Relaxed structures from a DFT study of CCHC adsorbed on Rh(111) precovered with 7.9 O per nm²

They can include metastable forms and reference structures, such as a clean host or a free molecule. Learned potentials proposed many of the starting structures, and made any amorphous part.

A slab (C3HO8Rh64), relaxed in rev-vdW-DF2 with the first 32 atoms held:
76
Lattice="10.7803 0 0 -5.3901 9.336 0 0 0 22.5" pbc="T T F"
Rh 0 1.556 6
Rh 2.695 1.556 6
Rh 5.39 1.556 6
Rh 8.085 1.556 6
Rh -1.347 3.89 6
Rh 1.347 3.89 6
Rh 4.043 3.89 6
Rh 6.738 3.89 6
Rh -2.695 6.224 6
Rh 0 6.224 6
Rh 2.695 6.224 6
Rh 5.39 6.224 6
Rh -4.043 8.558 6
Rh -1.348 8.558 6
Rh 1.348 8.558 6
Rh 4.043 8.558 6
Rh 1.347 0.778 8.2
Rh 4.043 0.778 8.2
Rh 6.738 0.778 8.2
Rh 9.433 0.778 8.2
Rh 0 3.112 8.2
Rh 2.695 3.112 8.2
Rh 5.39 3.112 8.2
Rh 8.085 3.112 8.2
Rh -1.347 5.446 8.2
Rh 1.347 5.446 8.2
Rh 4.043 5.446 8.2
Rh 6.738 5.446 8.2
Rh -2.695 7.78 8.2
Rh 0 7.78 8.2
Rh 2.695 7.78 8.2
Rh 5.39 7.78 8.2
Rh 5.38 4.662 10.335
Rh 2.717 0.002 10.366
Rh 5.385 0.005 10.366
Rh -1.335 2.328 10.4
Rh 1.339 2.341 10.381
Rh 4.046 2.317 10.372
Rh 6.756 2.326 10.351
Rh 0.01 4.664 10.387
Rh 2.697 4.676 10.38
Rh 8.079 4.662 10.378
Rh -4.016 7.01 10.367
Rh -1.345 6.992 10.384
Rh 1.34 7.003 10.411
Rh 4.01 7.018 10.367
Rh 2.679 9.323 10.366
Rh 5.392 9.322 10.361
Rh 6.725 3.864 12.525
Rh 5.37 6.155 12.465
Rh 2.732 1.523 12.618
Rh -1.396 3.87 12.572
Rh 4.052 3.898 12.602
Rh -1.371 8.591 12.574
Rh 0.012 1.592 12.674
Rh 5.36 1.583 12.684
Rh 8.114 1.599 12.652
Rh 1.324 3.901 12.655
Rh -4.018 8.531 12.654
Rh 1.324 8.547 12.672
Rh 4.051 8.581 12.682
Rh -2.781 6.188 12.757
Rh -0.072 6.231 12.784
Rh 2.732 6.265 12.785
O 2.705 3.103 13.837
O 1.387 0.763 13.879
O 6.748 0.807 13.851
O 9.443 0.829 13.905
O 5.461 3.223 13.87
O -1.462 5.292 13.93
O 1.372 5.433 13.921
C 4.198 7.047 13.885
C 6.55 7.025 13.882
O -0.118 7.886 13.891
C 5.373 6.597 14.595
H 5.363 5.823 15.369

A slab (C3HO8Rh64), relaxed in rev-vdW-DF2 with the first 32 atoms held:
76
Lattice="10.7803 0 0 -5.3901 9.336 0 0 0 22.5" pbc="T T F"
Rh 0 1.556 6
Rh 2.695 1.556 6
Rh 5.39 1.556 6
Rh 8.085 1.556 6
Rh -1.347 3.89 6
Rh 1.347 3.89 6
Rh 4.043 3.89 6
Rh 6.738 3.89 6
Rh -2.695 6.224 6
Rh 0 6.224 6
Rh 2.695 6.224 6
Rh 5.39 6.224 6
Rh -4.043 8.558 6
Rh -1.348 8.558 6
Rh 1.348 8.558 6
Rh 4.043 8.558 6
Rh 1.347 0.778 8.2
Rh 4.043 0.778 8.2
Rh 6.738 0.778 8.2
Rh 9.433 0.778 8.2
Rh 0 3.112 8.2
Rh 2.695 3.112 8.2
Rh 5.39 3.112 8.2
Rh 8.085 3.112 8.2
Rh -1.347 5.446 8.2
Rh 1.347 5.446 8.2
Rh 4.043 5.446 8.2
Rh 6.738 5.446 8.2
Rh -2.695 7.78 8.2
Rh 0 7.78 8.2
Rh 2.695 7.78 8.2
Rh 5.39 7.78 8.2
Rh 5.394 4.665 10.314
Rh 5.386 0.004 10.363
Rh -1.338 2.334 10.414
Rh 1.344 2.346 10.386
Rh 4.043 2.322 10.364
Rh 6.757 2.328 10.361
Rh -0.001 4.675 10.367
Rh 2.691 4.667 10.389
Rh 8.087 4.657 10.397
Rh -4.012 7.012 10.366
Rh -1.342 6.991 10.387
Rh 1.34 7.004 10.413
Rh 4.012 7.015 10.36
Rh -5.384 9.331 10.375
Rh -2.673 9.331 10.356
Rh 2.678 9.329 10.362
Rh 4.039 3.854 12.52
Rh 5.375 6.144 12.455
Rh 2.725 1.552 12.551
Rh 6.705 3.858 12.564
Rh -1.355 8.578 12.571
Rh 5.312 1.592 12.68
Rh 8.097 1.579 12.654
Rh -1.432 3.885 12.663
Rh 1.405 3.908 12.658
Rh -2.792 6.199 12.739
Rh 2.75 6.225 12.736
Rh -3.996 8.528 12.664
Rh 4.039 8.528 12.651
Rh 1.324 8.557 12.672
Rh 0.041 1.498 12.765
Rh -0.037 6.228 12.844
O 6.707 0.824 13.845
O 0.003 3.143 13.834
O 9.39 0.727 13.9
O 1.527 0.762 13.894
O 5.345 3.226 13.879
O 1.457 5.413 13.949
C 4.198 7.01 13.873
C 6.549 7.011 13.876
O -0.107 7.903 13.902
O -1.491 5.394 13.952
C 5.374 6.573 14.587
H 5.373 5.8 15.363

A slab (C3HO8Rh64), relaxed in rev-vdW-DF2 with the first 32 atoms held:
76
Lattice="10.7803 0 0 -5.3901 9.336 0 0 0 22.5" pbc="T T F"
Rh 0 1.556 6
Rh 2.695 1.556 6
Rh 5.39 1.556 6
Rh 8.085 1.556 6
Rh -1.347 3.89 6
Rh 1.347 3.89 6
Rh 4.043 3.89 6
Rh 6.738 3.89 6
Rh -2.695 6.224 6
Rh 0 6.224 6
Rh 2.695 6.224 6
Rh 5.39 6.224 6
Rh -4.043 8.558 6
Rh -1.348 8.558 6
Rh 1.348 8.558 6
Rh 4.043 8.558 6
Rh 1.347 0.778 8.2
Rh 4.043 0.778 8.2
Rh 6.738 0.778 8.2
Rh 9.433 0.778 8.2
Rh 0 3.112 8.2
Rh 2.695 3.112 8.2
Rh 5.39 3.112 8.2
Rh 8.085 3.112 8.2
Rh -1.347 5.446 8.2
Rh 1.347 5.446 8.2
Rh 4.043 5.446 8.2
Rh 6.738 5.446 8.2
Rh -2.695 7.78 8.2
Rh 0 7.78 8.2
Rh 2.695 7.78 8.2
Rh 5.39 7.78 8.2
Rh 6.74 2.329 10.34
Rh 4.019 7 10.348
Rh 2.712 0.005 10.37
Rh 5.384 0.006 10.362
Rh -1.336 2.332 10.4
Rh 1.342 2.347 10.366
Rh 4.044 2.316 10.381
Rh 5.398 4.646 10.365
Rh 0.008 4.662 10.391
Rh 2.708 4.675 10.385
Rh 8.081 4.67 10.385
Rh -4.015 7.009 10.368
Rh -1.346 6.997 10.373
Rh 1.347 7.002 10.396
Rh 2.683 9.332 10.367
Rh 5.383 9.327 10.36
Rh 5.381 6.148 12.485
Rh 0.003 1.55 12.588
Rh -1.301 3.871 12.643
Rh 1.332 3.916 12.643
Rh 4.047 3.885 12.613
Rh -4.055 8.582 12.631
Rh -1.367 8.599 12.571
Rh 1.36 8.558 12.634
Rh 4.062 8.568 12.572
Rh 2.697 1.512 12.657
Rh 8.157 1.496 12.675
Rh 5.373 1.552 12.72
Rh 6.763 3.861 12.651
Rh -2.775 6.252 12.746
Rh -0.026 6.268 12.725
Rh 2.764 6.268 12.786
O 2.685 3.107 13.841
O 6.796 0.737 13.879
O 1.257 0.794 13.903
O 8.168 3.075 13.862
O 5.38 3.173 13.88
O -1.405 5.422 13.887
O 1.392 5.452 13.903
C 4.211 7.139 13.882
C 6.558 7.071 13.867
O -0.079 7.887 13.856
C 5.377 6.677 14.595
H 5.36 5.934 15.399

A slab (C3HO8Rh64), relaxed in rev-vdW-DF2 with the first 32 atoms held:
76
Lattice="10.7803 0 0 -5.3901 9.336 0 0 0 22.5" pbc="T T F"
Rh 0 1.556 6
Rh 2.695 1.556 6
Rh 5.39 1.556 6
Rh 8.085 1.556 6
Rh -1.347 3.89 6
Rh 1.347 3.89 6
Rh 4.043 3.89 6
Rh 6.738 3.89 6
Rh -2.695 6.224 6
Rh 0 6.224 6
Rh 2.695 6.224 6
Rh 5.39 6.224 6
Rh -4.043 8.558 6
Rh -1.348 8.558 6
Rh 1.348 8.558 6
Rh 4.043 8.558 6
Rh 1.347 0.778 8.2
Rh 4.043 0.778 8.2
Rh 6.738 0.778 8.2
Rh 9.433 0.778 8.2
Rh 0 3.112 8.2
Rh 2.695 3.112 8.2
Rh 5.39 3.112 8.2
Rh 8.085 3.112 8.2
Rh -1.347 5.446 8.2
Rh 1.347 5.446 8.2
Rh 4.043 5.446 8.2
Rh 6.738 5.446 8.2
Rh -2.695 7.78 8.2
Rh 0 7.78 8.2
Rh 2.695 7.78 8.2
Rh 5.39 7.78 8.2
Rh 6.749 2.327 10.345
Rh 5.391 4.657 10.334
Rh 4.011 7.008 10.34
Rh 2.716 0.003 10.37
Rh 5.384 0.007 10.366
Rh -1.339 2.33 10.373
Rh 1.343 2.343 10.383
Rh 4.043 2.317 10.389
Rh -2.687 4.666 10.396
Rh 0.003 4.664 10.4
Rh 2.701 4.676 10.38
Rh -4.013 7.011 10.368
Rh -1.344 6.997 10.381
Rh 1.339 7.003 10.412
Rh 2.677 9.33 10.367
Rh 5.39 9.329 10.378
Rh 6.721 3.876 12.517
Rh 5.364 6.158 12.473
Rh -1.373 3.84 12.636
Rh 1.363 3.93 12.634
Rh 4.067 3.889 12.631
Rh -4.04 8.57 12.621
Rh -1.365 8.603 12.578
Rh 4.053 8.555 12.567
Rh 2.711 1.518 12.663
Rh 8.151 1.529 12.656
Rh -0.02 1.561 12.673
Rh 5.399 1.573 12.72
Rh -2.787 6.216 12.739
Rh 1.345 8.568 12.657
Rh -0.073 6.244 12.779
Rh 2.74 6.275 12.808
O 2.705 3.108 13.847
O 1.323 0.754 13.911
O 6.807 0.779 13.892
O 5.484 3.217 13.88
O -1.469 5.357 13.92
O 1.372 5.443 13.919
C 4.203 7.133 13.881
C 6.556 7.059 13.858
O -0.095 7.892 13.88
O -1.348 2.34 13.957
C 5.373 6.671 14.587
H 5.355 5.929 15.393

A slab (O8Rh64), relaxed in rev-vdW-DF2 with the first 32 atoms held:
72
Lattice="10.7803 0 0 -5.3901 9.336 0 0 0 22.5" pbc="T T F"
Rh 0 1.556 6
Rh 2.695 1.556 6
Rh 5.39 1.556 6
Rh 8.085 1.556 6
Rh -1.347 3.89 6
Rh 1.347 3.89 6
Rh 4.043 3.89 6
Rh 6.738 3.89 6
Rh -2.695 6.224 6
Rh 0 6.224 6
Rh 2.695 6.224 6
Rh 5.39 6.224 6
Rh -4.043 8.558 6
Rh -1.348 8.558 6
Rh 1.348 8.558 6
Rh 4.043 8.558 6
Rh 1.347 0.778 8.2
Rh 4.043 0.778 8.2
Rh 6.738 0.778 8.2
Rh 9.433 0.778 8.2
Rh 0 3.112 8.2
Rh 2.695 3.112 8.2
Rh 5.39 3.112 8.2
Rh 8.085 3.112 8.2
Rh -1.347 5.446 8.2
Rh 1.347 5.446 8.2
Rh 4.043 5.446 8.2
Rh 6.738 5.446 8.2
Rh -2.695 7.78 8.2
Rh 0 7.78 8.2
Rh 2.695 7.78 8.2
Rh 5.39 7.78 8.2
Rh 10.777 0 10.336
Rh 6.739 2.333 10.344
Rh 2.702 0.005 10.377
Rh 5.383 0.014 10.365
Rh 8.083 0.005 10.383
Rh -1.335 2.333 10.39
Rh 1.339 2.345 10.371
Rh 4.04 2.319 10.393
Rh 5.396 4.648 10.386
Rh 0.005 4.666 10.391
Rh 2.708 4.662 10.362
Rh 8.076 4.665 10.367
Rh -4.034 7 10.367
Rh -1.347 7.001 10.357
Rh 1.345 7.008 10.377
Rh 4.034 6.995 10.36
Rh 5.391 6.27 12.515
Rh 4.035 8.5 12.521
Rh -0.005 1.498 12.588
Rh -1.305 3.861 12.64
Rh 4.06 3.925 12.635
Rh -2.77 6.258 12.583
Rh 2.772 6.257 12.583
Rh -4.05 8.506 12.564
Rh -1.373 8.591 12.583
Rh 1.373 8.558 12.635
Rh 2.687 1.473 12.668
Rh 8.159 1.516 12.66
Rh 5.373 1.569 12.704
Rh 1.331 3.893 12.652
Rh 6.74 3.921 12.68
Rh -0.01 6.258 12.718
O 2.684 3.083 13.829
O -1.478 5.473 13.82
O 1.493 5.501 13.836
O -0.072 7.881 13.85
O 1.249 0.66 13.866
O 6.804 0.745 13.861
O 8.156 3.09 13.857
O 5.375 3.186 13.887
